Relaxed structures: P-4m2 InGaAs2(100) [zincblende (110)] on R-3 MgTiO3(10-14)

3 cells of InGaAs2(100) on 2 of MgTiO3(10-14), with [011] along [20-2-1]; the film is strained by +2.9% and −0.9% in the plane and −0.5% along its normal. The learned potential PET-MAD placed the film on the substrate, for up to three pairs of terminations. DFT then relaxed up to 6 Å on each side of the interface, with the rest of the substrate held and the rest of the film rigid, and the same atoms of each slab alone.

The interface (36 As, 18 Ga, 18 In, 28 Mg, 84 O and 28 Ti atoms), relaxed in r2SCAN+rVV10:
212
Lattice="0 7.4233 0 -10.0892 0 0 0 0 56" pbc="T T F"
O -8.579 0.132 6.562
O -3.534 0.132 6.562
O -5.856 1.174 7.212
O -0.811 1.174 7.212
O -9.465 4.9 7.237
O -4.421 4.9 7.237
Ti -9.931 6.671 7.539
Ti -4.887 6.671 7.539
Mg -10.001 2.909 7.681
Mg -4.956 2.909 7.681
Ti -7.486 0.723 7.86
Ti -2.441 0.723 7.86
Mg -7.674 4.56 8.124
Mg -2.629 4.56 8.124
O -8.159 2.525 8.235
O -3.114 2.525 8.235
O -6.701 6.304 8.176
O -1.656 6.304 8.176
O -9.086 7.198 9.06
O -4.042 7.198 9.06
O -6.032 3.638 9.204
O -0.987 3.638 9.204
O -6.852 0.958 9.937
O -1.808 0.958 9.937
O -8.406 4.57 10.007
O -3.361 4.57 10.007
Ti -7.547 2.631 10.246
Ti -2.502 2.631 10.246
Mg -7.547 6.423 10.253
Mg -2.502 6.423 10.253
Mg -10.078 0.454 10.697
Mg -5.033 0.454 10.697
Ti -5.044 4.191 10.7
Ti 0.001 4.191 10.7
O -9.237 2.289 10.964
O -4.193 2.289 10.964
O -5.742 5.884 11.024
O -0.697 5.884 11.024
O -6.574 3.225 11.736
O -1.529 3.225 11.736
O -8.551 7.025 11.918
O -3.506 7.025 11.918
O -5.886 0.549 12.665
O -0.842 0.549 12.665
O -9.393 4.377 12.653
O -4.348 4.377 12.653
Mg -5.045 2.377 12.968
Mg 0 2.377 12.968
Ti -5.045 6.082 12.977
Ti 0 6.082 12.977
Ti -7.567 0.181 13.398
Ti -2.522 0.181 13.398
Mg -7.567 3.886 13.406
Mg -2.522 3.886 13.406
O -8.264 1.886 13.722
O -3.219 1.886 13.722
O -6.725 5.715 13.709
O -1.681 5.715 13.709
O -9.105 6.661 14.457
O -4.061 6.661 14.457
O -6.029 3.03 14.626
O -0.984 3.03 14.626
O -6.87 0.382 15.361
O -1.826 0.382 15.361
O -8.409 3.977 15.374
O -3.364 3.977 15.374
Ti -7.567 2.087 15.685
Ti -2.522 2.087 15.685
Mg -7.567 5.805 15.676
Mg -2.522 5.805 15.676
Ti -5.045 3.61 16.106
Ti 0 3.61 16.106
Mg -5.045 7.314 16.114
Mg 0 7.314 16.114
O -9.247 1.719 16.417
O -4.203 1.719 16.417
O -5.741 5.314 16.43
O -0.697 5.314 16.43
O -6.583 2.666 17.165
O -1.538 2.666 17.165
O -8.551 6.458 17.334
O -3.506 6.458 17.334
O -9.393 3.81 18.069
O -4.348 3.81 18.069
O -5.886 7.405 18.082
O -0.842 7.405 18.082
Mg -5.045 1.81 18.384
Mg 0 1.81 18.384
Ti -5.045 5.515 18.393
Ti 0 5.515 18.393
Mg -7.567 3.319 18.823
Mg -2.522 3.319 18.823
Ti -7.567 7.038 18.814
Ti -2.522 7.038 18.814
O -8.264 1.319 19.138
O -3.219 1.319 19.138
O -6.725 5.147 19.125
O -1.681 5.147 19.125
O -9.109 6.097 19.865
O -4.063 6.083 19.863
O -6.033 2.46 20.054
O -0.983 2.46 20.07
O -8.41 3.41 20.822
O -3.369 3.404 20.793
O -6.878 7.232 20.773
O -1.817 7.249 20.763
Ti -7.562 1.511 21.093
Ti -2.505 1.515 21.12
Mg -7.589 5.247 21.117
Mg -2.507 5.235 21.069
Ti -5.035 3.051 21.534
Ti -0.005 3.062 21.548
Mg -5.065 6.704 21.518
Mg -10.085 6.756 21.542
O -4.189 1.109 21.817
O -9.238 1.164 21.831
O -0.691 4.757 21.813
O -5.778 4.724 21.891
O -6.545 2.051 22.577
O -1.576 2.102 22.634
O -3.513 5.913 22.684
O -8.538 5.877 22.789
O -9.485 3.245 23.524
O -4.346 3.19 23.457
O -0.872 6.864 23.489
O -5.927 6.788 23.562
Mg -4.911 1.151 23.723
Mg -0.003 1.221 23.803
Ti -0.038 5.031 23.815
Ti -5.104 4.913 23.882
Mg -7.669 2.773 24.047
Ti -2.632 6.394 24.186
Mg -2.57 2.865 24.3
Ti -7.645 6.646 24.307
O -8.171 0.887 24.456
O -1.701 4.683 24.501
O -3.207 0.743 24.785
O -6.551 4.174 24.822
O -4.082 5.635 25.143
O -9.171 5.615 25.251
As -0.461 1.157 26.508
As -3.712 3.35 26.694
Ga -6.052 4.122 26.849
As -6.894 6.43 26.842
Ga -2.88 1.1 26.894
Ga -9.355 6.422 27.012
In -9.636 2.481 28.602
As -7.024 2.709 28.685
In -2.861 4.761 28.705
As -0.262 5.019 28.756
In -6.12 0.274 28.919
As -3.582 7.291 28.861
As -0.325 1.137 30.742
Ga -2.784 1.19 30.802
As -3.74 3.522 30.817
Ga -6.22 3.76 30.79
As -7.104 6.12 30.778
Ga -9.575 6.188 30.8
In -6.221 0.015 32.841
As -3.611 0.082 32.841
In -9.584 2.489 32.841
As -6.974 2.556 32.841
In -2.858 4.963 32.841
As -0.248 5.031 32.841
As -0.363 1.109 34.896
Ga -2.832 1.23 34.896
As -3.727 3.584 34.896
Ga -6.195 3.704 34.896
As -7.09 6.058 34.896
Ga -9.558 6.179 34.896
In -6.221 0.015 36.951
As -3.611 0.082 36.95
In -9.584 2.489 36.951
As -6.974 2.556 36.95
In -2.858 4.963 36.951
As -0.248 5.031 36.95
As -0.363 1.109 39.005
Ga -2.832 1.23 39.005
As -3.727 3.584 39.005
Ga -6.195 3.704 39.005
As -7.09 6.058 39.005
Ga -9.558 6.179 39.005
In -6.221 0.015 41.06
As -3.611 0.082 41.06
In -9.584 2.489 41.06
As -6.974 2.556 41.06
In -2.858 4.963 41.06
As -0.248 5.031 41.06
As -0.363 1.109 43.115
Ga -2.832 1.23 43.115
As -3.727 3.584 43.115
Ga -6.195 3.704 43.115
As -7.09 6.058 43.115
Ga -9.558 6.179 43.115
In -6.219 0.023 45.153
As -3.598 0.1 45.175
In -9.582 2.497 45.153
As -6.961 2.574 45.175
In -2.856 4.971 45.153
As -0.235 5.049 45.175
As -0.361 1.107 47.239
As -3.724 3.581 47.239
As -7.087 6.055 47.239
Ga -2.832 1.219 47.278
Ga -6.195 3.694 47.278
Ga -9.558 6.168 47.278
In -5.973 0.357 48.825
In -9.336 2.831 48.825
In -2.61 5.306 48.825
As -3.47 0.248 49.458
As -6.833 2.723 49.458
As -0.107 5.197 49.458

The strained slab of P-4m2 InGaAs2(100) [zincblende (110)] alone (36 As, 18 Ga and 18 In atoms), relaxed in r2SCAN+rVV10:
72
Lattice="0 7.4233 0 -10.0892 0 0 0 0 38.4" pbc="T T F"
As -0.295 1.24 7.672
As -3.658 3.714 7.671
As -7.021 6.189 7.672
Ga -2.608 1.597 8.443
Ga -5.971 4.071 8.443
Ga -9.334 6.545 8.443
In -6.233 0.018 9.883
In -9.596 2.492 9.883
In -2.87 4.967 9.882
As -3.622 0.085 10.069
As -6.985 2.559 10.069
As -0.259 5.033 10.069
As -0.354 1.169 12.028
As -3.717 3.643 12.028
As -7.08 6.117 12.028
Ga -2.833 1.277 12.1
Ga -6.196 3.751 12.1
Ga -9.559 6.225 12.1
In -6.225 0.042 14.121
As -3.614 0.11 14.121
In -9.588 2.517 14.121
As -6.978 2.584 14.121
In -2.861 4.991 14.121
As -0.251 5.058 14.121
As -0.367 1.137 16.176
Ga -2.835 1.257 16.176
As -3.73 3.611 16.176
Ga -6.198 3.732 16.176
As -7.093 6.086 16.176
Ga -9.561 6.206 16.176
In -6.225 0.042 18.231
As -3.614 0.11 18.231
In -9.588 2.517 18.231
As -6.978 2.584 18.231
In -2.861 4.991 18.231
As -0.251 5.058 18.231
As -0.367 1.137 20.286
Ga -2.835 1.257 20.285
As -3.73 3.611 20.286
Ga -6.198 3.732 20.285
As -7.093 6.086 20.286
Ga -9.561 6.206 20.285
In -6.225 0.042 22.34
As -3.614 0.11 22.34
In -9.588 2.517 22.34
As -6.978 2.584 22.34
In -2.861 4.991 22.34
As -0.251 5.058 22.34
As -0.367 1.137 24.395
Ga -2.835 1.257 24.395
As -3.73 3.611 24.395
Ga -6.198 3.732 24.395
As -7.093 6.086 24.395
Ga -9.561 6.206 24.395
In -6.222 0.05 26.433
In -9.585 2.525 26.433
In -2.859 4.999 26.433
As -3.601 0.128 26.456
As -6.964 2.602 26.456
As -0.238 5.077 26.456
As -0.365 1.134 28.519
As -3.728 3.609 28.519
As -7.091 6.083 28.519
Ga -2.835 1.247 28.558
Ga -6.198 3.721 28.558
Ga -9.561 6.196 28.558
In -5.976 0.384 30.105
In -9.339 2.859 30.105
In -2.613 5.333 30.105
As -3.474 0.276 30.738
As -6.837 2.751 30.738
As -0.111 5.225 30.738

The interface (36 As, 18 Ga, 18 In, 28 Mg, 84 O and 28 Ti atoms), relaxed in r2SCAN+rVV10:
212
Lattice="0 7.4233 0 -10.0892 0 0 0 0 57.6" pbc="T T F"
O -8.579 0.132 7.227
O -3.534 0.132 7.227
O -5.856 1.174 7.876
O -0.811 1.174 7.876
O -9.465 4.9 7.901
O -4.421 4.9 7.901
Ti -9.931 6.671 8.203
Ti -4.887 6.671 8.203
Mg -10.001 2.909 8.345
Mg -4.956 2.909 8.345
Ti -7.486 0.723 8.525
Ti -2.441 0.723 8.525
Mg -7.674 4.56 8.789
Mg -2.629 4.56 8.789
O -6.701 6.304 8.841
O -1.656 6.304 8.841
O -8.159 2.525 8.899
O -3.114 2.525 8.899
O -9.086 7.198 9.725
O -4.042 7.198 9.725
O -6.032 3.638 9.869
O -0.987 3.638 9.869
O -6.852 0.958 10.601
O -1.808 0.958 10.601
O -8.406 4.57 10.671
O -3.361 4.57 10.671
Ti -7.547 2.631 10.911
Ti -2.502 2.631 10.911
Mg -7.547 6.423 10.917
Mg -2.502 6.423 10.917
Mg -10.078 0.454 11.362
Mg -5.033 0.454 11.362
Ti -5.044 4.191 11.365
Ti 0.001 4.191 11.365
O -9.237 2.289 11.628
O -4.193 2.289 11.628
O -5.742 5.884 11.688
O -0.697 5.884 11.688
O -6.574 3.225 12.4
O -1.529 3.225 12.4
O -8.551 7.025 12.582
O -3.506 7.025 12.582
O -5.886 0.549 13.33
O -0.842 0.549 13.33
O -9.393 4.377 13.317
O -4.348 4.377 13.317
Mg -5.045 2.377 13.632
Mg 0 2.377 13.632
Ti -5.045 6.082 13.641
Ti 0 6.082 13.641
Ti -7.567 0.181 14.062
Ti -2.522 0.181 14.062
Mg -7.567 3.886 14.071
Mg -2.522 3.886 14.071
O -8.264 1.886 14.386
O -3.219 1.886 14.386
O -6.725 5.715 14.373
O -1.681 5.715 14.373
O -9.105 6.661 15.121
O -4.061 6.661 15.121
O -6.029 3.03 15.29
O -0.984 3.03 15.29
O -6.87 0.382 16.025
O -1.826 0.382 16.025
O -8.409 3.977 16.038
O -3.364 3.977 16.038
Ti -7.567 2.087 16.349
Ti -2.522 2.087 16.349
Mg -7.567 5.805 16.34
Mg -2.522 5.805 16.34
Ti -5.045 3.61 16.77
Ti 0 3.61 16.77
Mg -5.045 7.314 16.779
Mg 0 7.314 16.779
O -9.247 1.719 17.081
O -4.203 1.719 17.081
O -5.741 5.314 17.094
O -0.697 5.314 17.094
O -6.583 2.666 17.829
O -1.538 2.666 17.829
O -8.551 6.458 17.998
O -3.506 6.458 17.998
O -9.393 3.81 18.733
O -4.348 3.81 18.733
O -5.886 7.405 18.746
O -0.842 7.405 18.746
Mg -5.045 1.81 19.049
Mg 0 1.81 19.049
Ti -5.045 5.515 19.057
Ti 0 5.515 19.057
Mg -7.567 3.319 19.487
Mg -2.522 3.319 19.487
Ti -7.567 7.038 19.478
Ti -2.522 7.038 19.478
O -8.264 1.319 19.802
O -3.219 1.319 19.802
O -6.725 5.147 19.79
O -1.681 5.147 19.79
O -9.105 6.082 20.523
O -4.064 6.096 20.528
O -6.031 2.459 20.738
O -0.988 2.464 20.72
O -6.86 7.247 21.432
O -1.832 7.232 21.433
O -8.415 3.403 21.468
O -3.368 3.407 21.489
Mg -7.55 5.232 21.732
Ti -7.549 1.514 21.791
Ti -2.523 1.507 21.757
Mg -2.543 5.245 21.778
Ti -10.084 3.046 22.201
Ti -5.05 3.055 22.218
Mg -0.02 6.702 22.173
Mg -5.04 6.752 22.211
O -9.243 1.111 22.468
O -4.199 1.16 22.493
O -0.725 4.725 22.539
O -5.732 4.757 22.481
O -1.508 2.047 23.242
O -6.627 2.095 23.307
O -8.561 5.913 23.338
O -3.494 5.896 23.438
O -9.42 3.181 24.165
O -4.452 3.222 24.188
O -0.888 6.79 24.228
O -5.912 6.856 24.189
Mg -9.97 1.141 24.362
Mg -5.043 1.208 24.479
Ti -0.082 4.924 24.538
Ti -5.1 5.013 24.482
Mg -2.633 2.764 24.71
Ti -7.696 6.391 24.844
Mg -7.642 2.846 24.993
Ti -2.615 6.587 24.972
O -3.136 0.846 25.12
O -6.756 4.658 25.168
O -8.249 0.752 25.375
O -1.59 4.285 25.381
O -9.125 5.626 25.809
O -4.081 5.548 25.878
As -5.459 1.289 27.341
As -8.687 3.433 27.555
As -1.868 6.487 27.645
In -8.012 0.971 27.728
In -1.094 4.04 27.727
In -4.452 6.361 27.869
As -2.173 2.323 29.445
Ga -4.655 2.328 29.451
As -5.528 4.665 29.522
Ga -7.992 4.582 29.584
Ga -1.184 0.023 29.704
As -8.863 6.943 29.65
In -7.952 1.049 31.599
As -5.352 1.192 31.564
In -1.312 3.61 31.585
In -4.66 6.049 31.599
As -2.043 6.168 31.628
As -8.775 3.565 31.665
As -2.144 2.201 33.658
Ga -4.612 2.321 33.658
As -5.507 4.676 33.658
Ga -7.975 4.796 33.658
As -8.87 7.15 33.658
Ga -1.249 7.27 33.658
In -8.002 1.106 35.713
As -5.391 1.174 35.713
As -8.754 3.648 35.713
In -1.275 3.581 35.713
In -4.638 6.055 35.713
As -2.028 6.122 35.713
As -2.144 2.201 37.768
Ga -4.612 2.321 37.767
As -5.507 4.676 37.768
Ga -7.975 4.796 37.767
As -8.87 7.15 37.768
Ga -1.249 7.27 37.767
In -8.002 1.106 39.822
As -5.391 1.174 39.822
As -8.754 3.648 39.822
In -1.275 3.581 39.822
In -4.638 6.055 39.822
As -2.028 6.122 39.822
As -2.144 2.201 41.877
Ga -4.612 2.321 41.877
As -5.507 4.676 41.877
Ga -7.975 4.796 41.877
As -8.87 7.15 41.877
Ga -1.249 7.27 41.877
In -8.002 1.106 43.932
As -5.391 1.174 43.932
As -8.754 3.648 43.932
In -1.275 3.581 43.932
In -4.638 6.055 43.932
As -2.028 6.122 43.932
As -2.131 2.235 46.02
Ga -4.609 2.342 45.96
As -5.494 4.709 46.02
Ga -7.972 4.817 45.96
As -8.857 7.184 46.02
Ga -1.246 7.291 45.96
As -5.397 1.157 47.994
As -8.76 3.631 47.994
As -2.034 6.105 47.994
In -8.012 1.083 48.174
In -1.286 3.558 48.174
In -4.649 6.032 48.174
Ga -1.03 0.178 49.633
Ga -4.394 2.652 49.633
Ga -7.756 5.127 49.633
As -2.071 2.303 50.388
As -5.434 4.778 50.388
As -8.797 7.252 50.388

The strained slab of P-4m2 InGaAs2(100) [zincblende (110)] alone (36 As, 18 Ga and 18 In atoms), relaxed in r2SCAN+rVV10:
72
Lattice="0 7.4233 0 -10.0892 0 0 0 0 38.4" pbc="T T F"
As -5.267 1.353 7.68
As -8.63 3.827 7.68
As -1.904 6.302 7.68
In -7.769 1.464 8.303
In -1.043 3.938 8.303
In -4.406 6.413 8.303
As -2.152 2.209 9.886
Ga -4.627 2.318 9.851
As -5.515 4.683 9.886
Ga -7.99 4.793 9.851
As -8.878 7.158 9.886
Ga -1.264 7.267 9.851
In -8.008 1.126 11.966
As -5.387 1.205 11.951
In -1.282 3.601 11.966
As -8.75 3.68 11.951
In -4.645 6.075 11.966
As -2.024 6.154 11.951
As -2.154 2.219 14.008
Ga -4.622 2.339 14.008
As -5.517 4.693 14.008
Ga -7.986 4.814 14.008
As -8.88 7.168 14.008
Ga -1.259 7.288 14.008
In -8.012 1.124 16.063
As -5.402 1.191 16.063
In -1.286 3.599 16.063
As -8.765 3.666 16.063
In -4.649 6.073 16.063
As -2.039 6.14 16.063
As -2.154 2.219 18.118
Ga -4.622 2.339 18.117
As -5.517 4.693 18.118
Ga -7.986 4.814 18.117
As -8.88 7.168 18.118
Ga -1.259 7.288 18.117
In -8.012 1.124 20.173
As -5.402 1.191 20.172
In -1.286 3.599 20.173
As -8.765 3.666 20.172
In -4.649 6.073 20.173
As -2.039 6.14 20.172
As -2.154 2.219 22.227
Ga -4.622 2.339 22.227
As -5.517 4.693 22.227
Ga -7.986 4.814 22.227
As -8.88 7.168 22.227
Ga -1.259 7.288 22.227
In -8.012 1.124 24.282
As -5.402 1.191 24.282
In -1.286 3.599 24.282
As -8.765 3.666 24.282
In -4.649 6.073 24.282
As -2.039 6.14 24.282
Ga -4.62 2.36 26.309
Ga -7.983 4.835 26.309
Ga -1.256 7.309 26.309
As -2.142 2.253 26.37
As -5.505 4.727 26.37
As -8.868 7.202 26.37
As -5.408 1.174 28.344
As -8.771 3.649 28.344
As -2.045 6.123 28.344
In -8.022 1.101 28.524
In -1.296 3.576 28.524
In -4.659 6.05 28.524
Ga -1.041 0.196 29.983
Ga -4.404 2.67 29.983
Ga -7.767 5.144 29.983
As -2.082 2.321 30.738
As -5.445 4.795 30.738
As -8.808 7.27 30.738
